Computed properties of BaCaSiS4 (P21/m)

BaCaSiS4 was modelled from BaCaGeS4 (P21/m; itself a constructed crystal) by replacing Ge by Si.

We optimised the atoms and lattice with plane-wave r2SCAN in our DFT code, keeping the symmetry. We then ran G0W0@r2SCAN (VASP) on the result.

Computing times, on virtual CPUs of a shared AMD EPYC server
Method | k-points | One run
r2SCAN (our DFT code) | 4×4×3 | 57 s on 1 CPU
mTASK (VASP) | 4×4×3 | not given
HSE06 (VASP) | 2×2×2 | not given
Hartree-Fock (our DFT code) | 2×2×2 | 2.1 min on 1 CPU
G0W0@r2SCAN (VASP) | 3×3×2 | not given
evGW0@r2SCAN (VASP) | 2×2×2 | not given
One run is the wall time to compute the 14-atom cell from scratch, at fixed geometry with those k-points, plus any analysis of its bands, orbitals and charges, which differs between methods.

The G0W0@r2SCAN k-mesh misses a band edge, which was reached by a step of 0.09 eV along the r2SCAN bands. The formation energy's elemental references include the S8 molecule.

The crystal is monoclinic (P21/m). Its primitive cell in POSCAR format:
BaCaSiS4
1.0
6.5389 0 -0.045
0 6.6992 0
-2.5297 0 7.9949
S Ca Si Ba
8 2 2 2
Direct
0.9082 0.25 0.6486
0.0918 0.75 0.3514
0.9109 0.25 0.0679
0.0891 0.75 0.9321
0.493 0.9978 0.2334
0.507 0.0022 0.7666
0.507 0.4978 0.7666
0.493 0.5022 0.2334
0.2728 0.25 0.9487
0.7272 0.75 0.0513
0.72 0.25 0.816
0.28 0.75 0.184
0.2298 0.25 0.4301
0.7702 0.75 0.5699

Property | Method and value
Band gap (eV) | r2SCAN gives 3.06, G0W0@r2SCAN gives 4.47
Formation energy (eV/atom) | r2SCAN gives −1.854
Volume per atom (Å³) | r2SCAN gives 24.96
Harmonic-mean electron mass (m_e) | r2SCAN gives 0.803

In r2SCAN the gap is indirect; the valence edge is mainly S p; the conduction edge is mainly Ba d and Ca d. The self-consistent evGW0@r2SCAN in the program VASP gives a band gap of 4.55 eV. Hartree-Fock typically makes a semiconductor's gap 5.9 eV too wide. Hartree-Fock in our DFT code disagrees on the band gap, giving 9.98 eV.

At 0 K, r2SCAN finds it unstable, with imaginary vibration at the zone centre (down to 60i cm⁻¹).